Relaxed crystal structures

MgTeO4 (P2/c), relaxed in r2SCAN:
{"group": "P2/c", "cell": {"a": 4.689, "b": 5.599, "c": 5.038, "beta": 93.11}, "sites": [["Mg", "2e", 0, 0.1525, 0.25], ["Te", "2f", 0.5, 0.6662, 0.25], ["O", "4g", 0.24, 0.1229, 0.5949], ["O", "4g", 0.2818, 0.395, 0.0665]]}

MgTeO4 (P21/c), relaxed in r2SCAN:
{"group": "P2_1/c", "cell": {"a": 5.581, "b": 4.675, "c": 5.56, "beta": 112.75}, "sites": [["Te", "2a", 0, 0, 0], ["Mg", "2d", 0.5, 0, 0.5], ["O", "4e", 0.146, 0.2806, 0.8284], ["O", "4e", 0.6786, 0.3217, 0.3666]]}

MgTeO4 (P21/c), relaxed in HSEsol:
{"group": "P2_1/c", "cell": {"a": 5.54, "b": 4.636, "c": 5.502, "beta": 112.61}, "sites": [["Te", "2a", 0, 0, 0], ["Mg", "2d", 0.5, 0, 0.5], ["O", "4e", 0.1438, 0.2807, 0.8275], ["O", "4e", 0.6794, 0.3224, 0.3676]]}
